Relaxed structures from a DFT study of Ca in place of Al at the 180° domain wall on (21-30) in wurtzite AlN

They can include metastable forms and reference structures, such as a clean host or a free molecule. Learned potentials proposed many of the starting structures, and made any amorphous part.

The defect with the wall at one place (Al107CaN108, charge -1), relaxed in r2SCAN+rVV10:
216
Lattice="9.9454 0 0 0 8.2116 0 -0.0002 2.931 27.5021" pbc="T T T"
N 2.642 0.243 0.372
N 7.614 0.243 0.373
Al 4.555 0.254 0.379
Al 9.528 0.254 0.378
N 0.155 1.984 0.709
Al 2.069 1.972 0.715
N 5.127 1.984 0.711
Al 7.041 1.972 0.715
N 2.639 5.53 1.391
Al 4.558 5.531 1.403
N 7.61 5.53 1.391
Al 9.529 5.533 1.398
N 0.169 7.279 1.7
Al 2.055 7.274 1.697
N 5.141 7.28 1.704
Al 7.026 7.274 1.698
N 2.653 2.592 2.38
Al 4.542 2.59 2.381
N 7.625 2.593 2.38
Al 9.515 2.59 2.376
N 0.168 4.342 2.708
Al 2.058 4.348 2.714
N 5.139 4.342 2.719
Al 7.029 4.348 2.715
N 2.649 7.869 3.388
Al 4.544 7.87 3.401
N 7.621 7.869 3.389
Al 9.517 7.871 3.395
N 0.164 1.414 3.72
Al 2.06 1.413 3.735
N 5.136 1.415 3.73
Al 7.032 1.414 3.736
N 2.652 4.934 4.401
Al 4.546 4.932 4.416
N 7.622 4.934 4.402
Al 9.518 4.935 4.399
N 0.164 6.691 4.731
Al 2.062 6.692 4.745
N 5.137 6.692 4.741
Al 7.035 6.694 4.746
N 2.653 2 5.416
Al 4.549 2 5.429
N 7.624 2.002 5.418
Al 9.522 2 5.416
N 0.167 3.759 5.723
Al 2.064 3.76 5.758
N 5.138 3.758 5.756
Al 7.032 3.76 5.76
N 2.653 7.279 6.428
Al 4.549 7.279 6.443
N 7.625 7.281 6.43
Al 9.523 7.279 6.432
N 0.168 0.823 6.751
Al 2.064 0.826 6.776
N 5.14 0.826 6.773
Al 7.038 0.828 6.781
N 2.661 4.346 7.436
N 7.621 4.349 7.439
Al 9.52 4.35 7.411
Al 4.554 4.344 7.461
N 0.168 6.095 7.759
Al 2.066 6.1 7.787
N 5.14 6.106 7.785
Al 7.034 6.106 7.789
N 2.655 1.411 8.458
Al 4.552 1.413 8.476
N 7.634 1.413 8.461
Al 9.535 1.413 8.455
N 0.171 3.184 8.716
Al 2.063 3.172 8.798
N 5.15 3.169 8.802
Al 7.044 3.171 8.806
N 2.661 6.687 9.469
Al 4.548 6.689 9.494
N 7.63 6.691 9.471
Al 9.523 6.665 9.467
N 0.175 8.398 9.755
Al 2.062 8.441 9.821
N 5.152 8.445 9.817
Al 7.04 8.449 9.826
Al 9.539 3.764 10.427
N 2.693 3.771 10.465
Al 4.563 3.767 10.513
N 7.641 3.769 10.489
N 0.16 5.514 10.809
Al 2.08 5.502 10.813
N 5.133 5.516 10.814
Al 7.053 5.516 10.817
Al 9.548 9.051 11.418
N 0.262 2.503 11.52
N 2.678 9.029 11.471
Al 4.575 9.063 11.504
N 7.623 9.056 11.485
Al 2.099 2.562 11.793
N 5.168 2.587 11.838
Al 7.069 2.582 11.842
N 2.178 6.109 12.586
Al 5.227 6.134 12.599
N 7.124 6.14 12.579
Al 0.255 6.182 12.604
Al 2.735 7.847 12.935
N 4.65 7.859 12.945
Al 7.739 7.858 12.941
N 9.655 7.934 12.919
N 2.366 3.144 13.543
Ca 0.019 3.143 13.593
Al 5.201 3.178 13.63
N 7.211 3.182 13.644
Al 2.769 4.903 13.906
N 4.674 4.953 13.944
Al 7.692 5.005 13.958
N 9.515 5.238 13.996
N 2.153 8.44 14.624
Al 5.231 8.434 14.622
N 7.108 8.414 14.623
Al 0.248 8.405 14.674
Al 2.762 1.996 14.927
Al 7.68 1.95 15.034
N 4.674 1.981 14.983
N 9.498 1.783 15.23
N 2.164 5.5 15.626
Al 0.257 5.534 15.659
Al 5.217 5.522 15.654
N 7.096 5.522 15.68
Al 2.734 7.267 15.976
N 4.628 7.278 15.994
Al 7.732 7.268 15.994
N 9.62 7.251 16.062
Al 0.249 2.536 16.72
N 2.158 2.569 16.656
Al 5.214 2.581 16.677
N 7.091 2.587 16.712
Al 2.729 4.333 16.983
N 4.624 4.341 17.007
Al 7.712 4.337 16.998
N 9.614 4.321 17.009
Al 0.254 7.868 17.709
N 2.154 7.857 17.686
Al 5.227 7.863 17.674
N 7.125 7.867 17.691
Al 2.739 9.616 18.012
N 4.631 9.615 18.034
Al 7.723 9.622 18.032
N 9.615 9.61 18.112
Al 0.253 4.923 18.691
N 2.151 4.925 18.694
Al 5.23 4.927 18.685
N 7.128 4.93 18.705
Al 2.744 6.684 19.025
N 4.642 6.686 19.038
Al 7.718 6.689 19.031
N 9.613 6.678 19.059
N 2.162 10.209 19.723
Al 5.23 10.207 19.71
N 7.124 10.209 19.733
Al 0.265 10.209 19.752
Al 2.747 3.757 20.039
Al 7.718 3.756 20.046
N 4.643 3.757 20.051
N 9.615 3.758 20.066
Al 0.26 7.273 20.732
N 2.159 7.275 20.73
Al 5.234 7.274 20.719
N 7.13 7.277 20.733
Al 2.75 9.033 21.061
N 4.645 9.032 21.072
Al 7.721 9.034 21.068
N 9.618 9.028 21.097
Al 0.262 4.346 21.742
N 2.16 4.344 21.742
Al 5.235 4.343 21.733
N 7.131 4.345 21.746
Al 2.75 6.102 22.073
N 4.646 6.101 22.08
Al 7.722 6.102 22.075
N 9.618 6.101 22.091
Al 0.264 9.621 22.769
N 2.162 9.623 22.762
Al 5.235 9.621 22.755
N 7.132 9.623 22.766
Al 2.752 3.171 23.083
N 4.647 3.17 23.093
Al 7.724 3.171 23.086
N 9.621 3.171 23.099
Al 0.265 6.69 23.769
N 2.162 6.688 23.771
Al 5.238 6.689 23.763
N 7.134 6.688 23.772
Al 2.754 8.444 24.101
N 4.649 8.445 24.111
Al 7.726 8.444 24.103
N 9.621 8.445 24.119
Al 0.268 3.757 24.785
N 2.158 3.761 24.78
Al 5.24 3.756 24.782
N 7.13 3.762 24.782
Al 2.756 5.514 25.12
N 4.645 5.511 25.118
Al 7.728 5.513 25.121
N 9.617 5.511 25.121
Al 0.271 9.042 25.806
N 2.157 9.036 25.796
Al 5.243 9.041 25.802
N 7.128 9.036 25.797
Al 2.741 10.784 26.097
N 4.66 10.786 26.107
Al 7.712 10.784 26.098
N 9.632 10.786 26.108
Al 0.256 6.132 26.785
N 2.171 6.12 26.788
Al 5.228 6.131 26.784
N 7.142 6.119 26.789
Al 2.744 7.85 27.12
Al 7.714 7.849 27.121
N 4.657 7.86 27.127
N 9.627 7.86 27.126

The defect with the wall at one place (Al107CaN108, charge -1), relaxed in r2SCAN+rVV10:
216
Lattice="9.9454 0 0 0 8.2116 0 -0.0002 2.931 27.5021" pbc="T T T"
N 2.642 0.243 0.372
N 7.614 0.243 0.373
Al 4.556 0.254 0.379
Al 9.528 0.255 0.379
N 0.155 1.984 0.709
Al 2.069 1.972 0.715
N 5.127 1.984 0.711
Al 7.041 1.972 0.715
N 2.639 5.531 1.39
Al 4.557 5.532 1.402
N 7.61 5.531 1.39
Al 9.529 5.533 1.398
N 0.169 7.28 1.701
Al 2.054 7.274 1.698
N 5.141 7.28 1.704
Al 7.026 7.274 1.698
N 2.652 2.593 2.38
Al 4.541 2.59 2.38
N 7.624 2.593 2.38
Al 9.514 2.591 2.376
N 0.167 4.343 2.707
Al 2.057 4.349 2.713
N 5.139 4.343 2.718
Al 7.028 4.349 2.714
N 2.648 7.869 3.389
Al 4.543 7.871 3.401
N 7.62 7.87 3.388
Al 9.516 7.871 3.395
N 0.162 1.415 3.721
Al 2.059 1.414 3.735
N 5.135 1.416 3.73
Al 7.031 1.414 3.735
N 2.65 4.935 4.4
Al 4.544 4.934 4.414
N 7.62 4.936 4.4
Al 9.516 4.936 4.398
N 0.162 6.692 4.732
Al 2.061 6.694 4.746
N 5.135 6.693 4.741
Al 7.033 6.695 4.745
N 2.651 2.001 5.417
Al 4.546 2.001 5.428
N 7.622 2.003 5.417
Al 9.52 2.001 5.417
N 0.165 3.759 5.721
Al 2.062 3.761 5.757
N 5.136 3.759 5.753
Al 7.03 3.761 5.756
N 2.65 7.281 6.43
Al 4.546 7.281 6.442
N 7.623 7.283 6.427
Al 9.521 7.281 6.433
N 0.166 0.826 6.753
Al 2.061 0.828 6.778
N 5.138 0.828 6.773
Al 7.036 0.829 6.78
N 2.658 4.348 7.433
N 7.618 4.351 7.433
Al 9.516 4.351 7.407
Al 4.55 4.346 7.456
N 0.166 6.094 7.759
Al 2.064 6.101 7.791
N 5.136 6.107 7.784
Al 7.031 6.107 7.786
N 2.652 1.415 8.461
Al 4.551 1.416 8.478
N 7.631 1.416 8.461
Al 9.534 1.415 8.46
N 0.168 3.189 8.713
Al 2.06 3.18 8.798
N 5.147 3.174 8.797
Al 7.04 3.175 8.801
N 2.652 6.684 9.473
Al 4.545 6.694 9.487
N 7.623 6.689 9.464
Al 9.521 6.665 9.462
N 0.167 8.398 9.756
Al 2.059 8.442 9.818
Al 7.04 8.45 9.82
N 5.146 8.451 9.817
Al 9.536 3.761 10.424
N 2.686 3.78 10.464
Al 4.561 3.765 10.507
N 7.635 3.773 10.481
N 0.162 5.521 10.84
N 5.14 5.523 10.831
Al 7.026 5.523 10.831
Al 2.061 5.514 10.855
Al 9.536 9.028 11.445
N 0.254 2.492 11.509
N 2.685 9.014 11.496
N 7.636 9.042 11.507
Al 4.554 9.05 11.527
Al 2.096 2.567 11.784
N 5.164 2.586 11.829
Al 7.071 2.587 11.83
N 2.653 6.125 12.519
Al 4.569 6.142 12.518
N 7.565 6.146 12.483
Al 9.493 6.204 12.518
N 0.158 7.929 12.844
Al 2.07 7.864 12.853
N 5.119 7.881 12.861
Al 7.03 7.873 12.853
N 2.353 3.14 13.539
Ca 0.021 3.144 13.582
Al 5.213 3.182 13.621
N 7.21 3.176 13.636
Al 2.756 4.882 13.94
N 4.698 4.94 13.959
Al 7.682 4.989 13.982
N 9.535 5.213 14.032
N 2.173 8.439 14.646
Al 0.238 8.401 14.698
Al 5.211 8.442 14.656
N 7.113 8.416 14.654
Al 2.763 1.989 14.921
Al 7.687 1.942 15.028
N 4.67 1.989 14.978
N 9.502 1.785 15.223
N 2.169 5.5 15.637
Al 0.268 5.53 15.67
Al 5.224 5.52 15.65
N 7.097 5.525 15.685
Al 2.739 7.265 15.975
N 4.626 7.271 15.997
Al 7.739 7.268 15.992
N 9.623 7.246 16.07
Al 0.254 2.536 16.718
N 2.163 2.568 16.654
Al 5.218 2.584 16.675
N 7.096 2.587 16.707
Al 2.736 4.329 16.991
N 4.63 4.342 17.01
Al 7.719 4.335 17.001
N 9.619 4.318 17.018
Al 0.261 7.867 17.715
N 2.159 7.854 17.69
Al 5.233 7.86 17.677
N 7.129 7.864 17.693
Al 2.743 9.615 18.01
N 4.636 9.614 18.031
Al 7.726 9.621 18.03
N 9.619 9.61 18.11
Al 0.257 4.921 18.697
N 2.156 4.924 18.698
Al 5.234 4.926 18.687
N 7.132 4.929 18.707
Al 2.748 6.683 19.028
N 4.646 6.684 19.04
Al 7.722 6.688 19.033
N 9.617 6.677 19.063
N 2.165 10.207 19.723
Al 5.233 10.205 19.709
N 7.127 10.208 19.731
Al 0.269 10.208 19.751
Al 2.751 3.755 20.042
Al 7.722 3.754 20.048
N 4.647 3.755 20.052
N 9.619 3.756 20.07
Al 0.264 7.272 20.734
N 2.162 7.274 20.732
Al 5.237 7.273 20.721
N 7.133 7.276 20.735
Al 2.753 9.032 21.062
N 4.648 9.031 21.072
Al 7.724 9.033 21.067
N 9.621 9.027 21.097
Al 0.265 4.345 21.745
N 2.163 4.343 21.744
Al 5.238 4.341 21.735
N 7.134 4.344 21.747
Al 2.753 6.101 22.074
N 4.649 6.1 22.081
Al 7.724 6.101 22.076
N 9.621 6.099 22.093
Al 0.266 9.62 22.769
N 2.165 9.622 22.763
Al 5.238 9.62 22.755
N 7.135 9.623 22.766
Al 2.755 3.17 23.085
N 4.65 3.169 23.093
Al 7.727 3.17 23.087
N 9.623 3.169 23.101
Al 0.267 6.689 23.77
N 2.164 6.687 23.772
Al 5.24 6.689 23.764
N 7.136 6.687 23.773
Al 2.756 8.444 24.102
N 4.651 8.445 24.111
Al 7.728 8.444 24.103
N 9.623 8.444 24.12
Al 0.269 3.756 24.787
N 2.16 3.761 24.781
Al 5.242 3.755 24.782
N 7.132 3.761 24.782
Al 2.757 5.513 25.121
N 4.646 5.51 25.119
Al 7.729 5.513 25.122
N 9.619 5.51 25.122
Al 0.272 9.041 25.806
N 2.158 9.036 25.796
Al 5.244 9.041 25.802
N 7.129 9.036 25.797
Al 2.742 10.784 26.098
N 4.661 10.786 26.107
Al 7.713 10.784 26.098
N 9.633 10.786 26.109
Al 0.257 6.132 26.786
N 2.171 6.12 26.789
Al 5.229 6.132 26.785
N 7.143 6.119 26.789
Al 2.744 7.85 27.12
Al 7.714 7.849 27.12
N 4.657 7.861 27.127
N 9.628 7.86 27.126

The defect with the wall at one place (Al107CaN108, charge -1), relaxed in r2SCAN+rVV10:
216
Lattice="9.9454 0 0 0 8.2116 0 -0.0002 2.931 27.5021" pbc="T T T"
N 2.646 0.243 0.374
N 7.617 0.243 0.374
Al 4.559 0.254 0.381
Al 9.531 0.255 0.38
N 0.158 1.984 0.71
Al 2.073 1.972 0.716
N 5.13 1.984 0.712
Al 7.044 1.972 0.717
N 2.642 5.531 1.391
Al 4.561 5.532 1.403
N 7.613 5.53 1.392
Al 9.532 5.533 1.399
N 0.172 7.28 1.703
Al 2.057 7.275 1.699
N 5.144 7.28 1.706
Al 7.029 7.275 1.7
N 2.655 2.594 2.381
Al 4.545 2.591 2.381
N 7.627 2.594 2.382
Al 9.517 2.591 2.377
N 0.17 4.344 2.71
Al 2.06 4.35 2.715
N 5.142 4.343 2.719
Al 7.031 4.349 2.716
N 2.651 7.871 3.39
Al 4.546 7.872 3.402
N 7.623 7.87 3.391
Al 9.519 7.872 3.397
N 0.165 1.416 3.722
Al 2.062 1.415 3.736
N 5.138 1.417 3.73
Al 7.034 1.415 3.737
N 2.653 4.937 4.401
Al 4.547 4.935 4.415
N 7.623 4.936 4.404
Al 9.519 4.937 4.4
N 0.165 6.694 4.734
Al 2.063 6.696 4.746
N 5.138 6.694 4.743
Al 7.036 6.695 4.749
N 2.653 2.004 5.417
Al 4.549 2.003 5.428
N 7.624 2.003 5.419
Al 9.522 2.003 5.417
N 0.167 3.761 5.725
Al 2.063 3.764 5.757
N 5.138 3.761 5.754
Al 7.033 3.762 5.762
N 2.653 7.284 6.43
Al 4.549 7.282 6.444
N 7.624 7.282 6.434
Al 9.523 7.283 6.434
N 0.168 0.827 6.752
Al 2.063 0.831 6.778
N 5.139 0.83 6.772
Al 7.037 0.83 6.782
N 2.66 4.352 7.433
N 7.62 4.35 7.441
Al 9.517 4.354 7.411
Al 4.553 4.349 7.455
N 0.168 6.098 7.761
Al 2.066 6.106 7.79
N 5.14 6.108 7.786
Al 7.035 6.106 7.796
N 2.652 1.422 8.462
Al 4.551 1.419 8.475
N 7.632 1.415 8.462
Al 9.533 1.416 8.456
N 0.165 3.19 8.718
Al 2.058 3.186 8.797
N 5.151 3.175 8.793
Al 7.045 3.173 8.813
N 2.659 6.696 9.47
Al 4.555 6.695 9.492
N 7.626 6.686 9.479
Al 9.524 6.67 9.466
N 0.167 8.406 9.756
Al 2.058 8.451 9.818
N 5.148 8.454 9.81
Al 7.041 8.451 9.823
Al 9.531 3.759 10.431
N 2.691 3.794 10.457
Al 4.568 3.777 10.491
N 7.623 3.753 10.504
N 0.163 5.523 10.835
Al 2.066 5.527 10.839
N 5.156 5.53 10.84
Al 7.049 5.515 10.852
Al 9.525 9.041 11.442
N 0.287 2.497 11.515
N 2.687 9.022 11.499
Al 4.56 9.032 11.519
N 7.622 9.038 11.509
Al 2.102 2.577 11.773
N 5.109 2.588 11.84
Al 7.016 2.58 11.894
N 2.681 6.141 12.51
Al 4.553 6.131 12.54
Al 9.52 6.177 12.548
N 7.623 6.096 12.55
N 0.138 7.94 12.831
Al 2.055 7.877 12.842
N 5.138 7.871 12.853
Al 7.056 7.857 12.863
N 2.568 3.196 13.525
Al 4.565 3.197 13.541
Ca 9.759 3.162 13.542
N 7.427 3.13 13.604
Al 7.02 4.893 13.891
Al 2.109 5.007 13.89
N 5.079 4.954 13.89
N 0.26 5.245 13.93
N 2.157 8.429 14.643
Al 5.22 8.462 14.64
Al 0.23 8.388 14.688
N 7.12 8.415 14.656
Al 7.703 1.939 15.015
Al 2.707 1.968 14.977
N 4.614 1.981 14.983
N 9.545 1.782 15.225
Al 0.301 5.544 15.713
N 2.234 5.52 15.714
Al 5.201 5.528 15.675
N 7.118 5.511 15.677
Al 2.762 7.277 15.988
N 4.642 7.288 15.992
Al 7.727 7.25 15.983
N 9.606 7.236 16.06
Al 0.253 2.536 16.725
N 2.154 2.576 16.679
Al 5.227 2.578 16.653
N 7.104 2.576 16.696
Al 2.763 4.327 17.013
N 4.647 4.33 17.016
Al 7.723 4.328 16.983
N 9.623 4.318 17.014
Al 0.257 7.868 17.707
N 2.159 7.864 17.694
Al 5.242 7.865 17.678
N 7.133 7.856 17.691
Al 2.749 9.616 18.025
N 4.642 9.618 18.028
Al 7.725 9.615 18.026
N 9.617 9.607 18.113
Al 0.263 4.917 18.7
N 2.161 4.921 18.712
Al 5.248 4.922 18.692
N 7.142 4.922 18.701
Al 2.75 6.683 19.028
N 4.65 6.682 19.035
Al 7.728 6.681 19.029
N 9.624 6.674 19.058
N 2.169 10.208 19.732
Al 5.239 10.205 19.708
N 7.131 10.204 19.729
Al 0.271 10.204 19.753
Al 7.727 3.75 20.045
Al 2.756 3.754 20.052
N 4.653 3.753 20.056
N 9.623 3.752 20.07
Al 0.269 7.27 20.733
N 2.167 7.273 20.734
Al 5.242 7.271 20.719
N 7.138 7.271 20.733
Al 2.758 9.03 21.066
N 4.653 9.029 21.071
Al 7.727 9.03 21.066
N 9.624 9.024 21.099
Al 0.269 4.342 21.746
Al 5.243 4.34 21.737
N 7.139 4.341 21.746
N 2.167 4.342 21.751
Al 2.757 6.1 22.076
N 4.654 6.098 22.081
Al 7.729 6.099 22.076
N 9.626 6.098 22.092
Al 0.27 9.618 22.77
N 2.169 9.62 22.766
Al 5.242 9.618 22.755
N 7.139 9.62 22.765
Al 2.759 3.168 23.089
N 4.654 3.167 23.095
Al 7.731 3.167 23.087
N 9.627 3.167 23.102
Al 0.271 6.688 23.77
N 2.168 6.686 23.773
Al 5.244 6.687 23.764
N 7.14 6.686 23.773
Al 2.76 8.442 24.104
N 4.655 8.443 24.112
Al 7.732 8.442 24.104
N 9.627 8.442 24.121
Al 0.273 3.755 24.788
N 2.163 3.76 24.784
Al 5.246 3.754 24.784
N 7.136 3.76 24.782
Al 2.761 5.512 25.122
N 4.65 5.509 25.119
Al 7.733 5.512 25.122
N 9.623 5.509 25.123
Al 0.276 9.04 25.807
N 2.161 9.035 25.798
Al 5.248 9.04 25.803
N 7.133 9.035 25.798
Al 2.746 10.783 26.1
N 4.665 10.785 26.109
Al 7.717 10.782 26.099
N 9.636 10.784 26.111
Al 0.261 6.132 26.786
N 2.175 6.119 26.79
Al 5.233 6.131 26.785
N 7.147 6.118 26.79
Al 2.748 7.849 27.122
Al 7.718 7.849 27.122
N 4.661 7.86 27.128
N 9.631 7.86 27.128

The defect with the wall at one place (Al107CaN108, charge -1), relaxed in r2SCAN+rVV10:
216
Lattice="9.9454 0 0 0 8.2116 0 -0.0002 2.931 27.5021" pbc="T T T"
N 2.646 0.243 0.375
N 7.617 0.242 0.373
Al 4.559 0.255 0.382
Al 9.531 0.255 0.38
N 0.158 1.984 0.71
Al 2.072 1.971 0.717
N 5.13 1.985 0.713
Al 7.045 1.971 0.716
N 2.641 5.53 1.393
Al 4.559 5.532 1.405
N 7.612 5.529 1.391
Al 9.531 5.533 1.4
N 0.17 7.28 1.703
Al 2.056 7.274 1.699
N 5.143 7.28 1.707
Al 7.028 7.274 1.699
N 2.653 2.592 2.382
Al 4.542 2.59 2.382
N 7.625 2.592 2.382
Al 9.515 2.59 2.377
N 0.167 4.343 2.711
Al 2.057 4.348 2.716
N 5.139 4.342 2.72
Al 7.029 4.348 2.716
N 2.647 7.869 3.39
Al 4.542 7.87 3.403
N 7.619 7.869 3.39
Al 9.515 7.871 3.397
N 0.161 1.415 3.723
Al 2.057 1.413 3.737
N 5.133 1.415 3.731
Al 7.03 1.413 3.737
N 2.647 4.934 4.404
Al 4.542 4.933 4.416
N 7.618 4.934 4.403
Al 9.514 4.935 4.403
N 0.159 6.692 4.734
Al 2.058 6.693 4.747
N 5.132 6.692 4.743
Al 7.03 6.693 4.747
N 2.646 2.001 5.419
Al 4.542 2 5.429
N 7.618 2.001 5.419
Al 9.516 2 5.419
N 0.16 3.758 5.73
Al 2.056 3.76 5.76
N 5.131 3.758 5.755
Al 7.026 3.76 5.76
N 2.645 7.281 6.431
Al 4.541 7.279 6.444
N 7.617 7.28 6.431
Al 9.515 7.28 6.435
N 0.159 0.824 6.755
Al 2.055 0.827 6.781
N 5.13 0.826 6.773
Al 7.029 0.827 6.781
N 2.649 4.347 7.439
N 7.612 4.348 7.439
Al 9.509 4.349 7.419
Al 4.542 4.345 7.456
N 0.158 6.096 7.763
Al 2.056 6.102 7.79
N 5.13 6.104 7.784
Al 7.025 6.104 7.792
N 2.642 1.416 8.465
Al 4.54 1.414 8.477
N 7.62 1.412 8.46
Al 9.521 1.413 8.46
N 0.154 3.184 8.731
Al 2.047 3.178 8.805
N 5.136 3.172 8.795
Al 7.032 3.172 8.807
N 2.647 6.69 9.47
Al 4.542 6.689 9.489
N 7.615 6.686 9.473
Al 9.512 6.671 9.466
N 0.155 8.409 9.766
Al 2.049 8.445 9.825
N 5.136 8.446 9.812
Al 7.031 8.448 9.823
Al 9.522 3.753 10.445
N 2.665 3.783 10.471
Al 4.541 3.77 10.495
N 7.61 3.756 10.493
N 0.149 5.521 10.829
Al 2.05 5.522 10.839
N 5.142 5.525 10.838
Al 7.036 5.517 10.844
N 2.665 9.009 11.506
Al 4.541 9.026 11.516
N 7.61 9.039 11.506
Al 9.52 9.042 11.453
N 0.259 2.509 11.569
Al 2.08 2.57 11.808
N 5.074 2.581 11.838
Al 6.974 2.581 11.853
N 2.663 6.127 12.507
Al 4.535 6.122 12.534
N 7.613 6.104 12.537
Al 9.519 6.158 12.541
N 0.145 7.928 12.852
Al 2.039 7.869 12.878
N 5.154 7.869 12.875
Al 7.042 7.868 12.883
N 2.595 3.163 13.564
Al 4.531 3.176 13.572
N 7.351 3.161 13.558
Ca 9.578 3.154 13.586
Al 6.974 4.922 13.862
Al 2.099 4.975 13.884
N 5.044 4.956 13.893
N 0.249 5.208 13.919
N 2.668 8.42 14.55
N 7.602 8.449 14.573
Al 9.539 8.413 14.6
Al 4.56 8.456 14.555
N 5.053 1.984 14.94
Al 6.975 1.967 14.897
Al 2.103 1.939 14.951
N 0.265 1.772 15.142
N 2.228 5.517 15.708
Al 5.204 5.53 15.674
N 7.115 5.502 15.656
Al 0.303 5.556 15.694
Al 7.698 7.228 16.008
Al 2.764 7.253 16.014
N 4.677 7.272 16.021
N 9.593 7.228 16.067
N 2.244 2.603 16.737
Al 5.205 2.588 16.706
N 7.128 2.575 16.687
Al 0.315 2.556 16.76
Al 2.789 4.343 17.019
N 4.667 4.347 17.026
Al 7.739 4.32 16.964
N 9.636 4.319 17.001
Al 0.271 7.878 17.68
N 2.168 7.874 17.692
Al 5.257 7.865 17.683
N 7.139 7.863 17.694
Al 2.778 9.62 18.039
Al 7.735 9.622 18.01
N 4.663 9.61 18.052
N 9.622 9.615 18.091
Al 0.275 4.93 18.691
N 2.172 4.936 18.716
Al 5.265 4.934 18.698
N 7.161 4.927 18.689
Al 2.76 6.691 19.034
N 4.66 6.688 19.044
Al 7.744 6.686 19.027
N 9.639 6.688 19.049
Al 0.28 10.207 19.744
N 2.177 10.209 19.74
Al 5.257 10.208 19.722
N 7.148 10.208 19.723
Al 2.765 3.759 20.049
Al 7.74 3.756 20.038
N 4.665 3.758 20.056
N 9.636 3.758 20.061
Al 0.279 7.275 20.727
N 2.176 7.28 20.737
Al 5.252 7.276 20.724
N 7.149 7.275 20.73
Al 2.767 9.035 21.073
N 4.664 9.033 21.079
Al 7.738 9.034 21.062
N 9.633 9.03 21.092
Al 0.279 4.346 21.741
Al 5.252 4.344 21.738
N 7.149 4.344 21.741
N 2.176 4.346 21.75
Al 2.765 6.103 22.077
N 4.662 6.101 22.084
Al 7.738 6.102 22.073
N 9.634 6.102 22.087
Al 0.277 9.621 22.767
N 2.175 9.624 22.77
Al 5.251 9.622 22.76
N 7.147 9.623 22.763
Al 2.766 3.172 23.09
N 4.662 3.171 23.096
Al 7.738 3.171 23.084
N 9.634 3.171 23.097
Al 0.277 6.69 23.768
N 2.174 6.689 23.774
Al 5.25 6.69 23.766
N 7.147 6.688 23.771
Al 2.766 8.445 24.106
N 4.661 8.446 24.114
Al 7.737 8.444 24.102
N 9.633 8.445 24.118
Al 0.277 3.757 24.786
N 2.168 3.762 24.784
Al 5.25 3.756 24.785
N 7.141 3.762 24.78
Al 2.765 5.514 25.123
N 4.654 5.512 25.12
Al 7.738 5.513 25.121
N 9.627 5.511 25.121
Al 0.279 9.042 25.806
N 2.164 9.036 25.8
Al 5.252 9.042 25.805
N 7.136 9.036 25.796
Al 2.748 10.784 26.1
N 4.668 10.787 26.11
Al 7.72 10.784 26.098
N 9.639 10.787 26.109
Al 0.262 6.133 26.786
N 2.177 6.12 26.791
Al 5.234 6.132 26.787
N 7.149 6.118 26.789
Al 2.748 7.849 27.123
Al 7.72 7.849 27.121
N 4.662 7.862 27.129
N 9.633 7.861 27.127
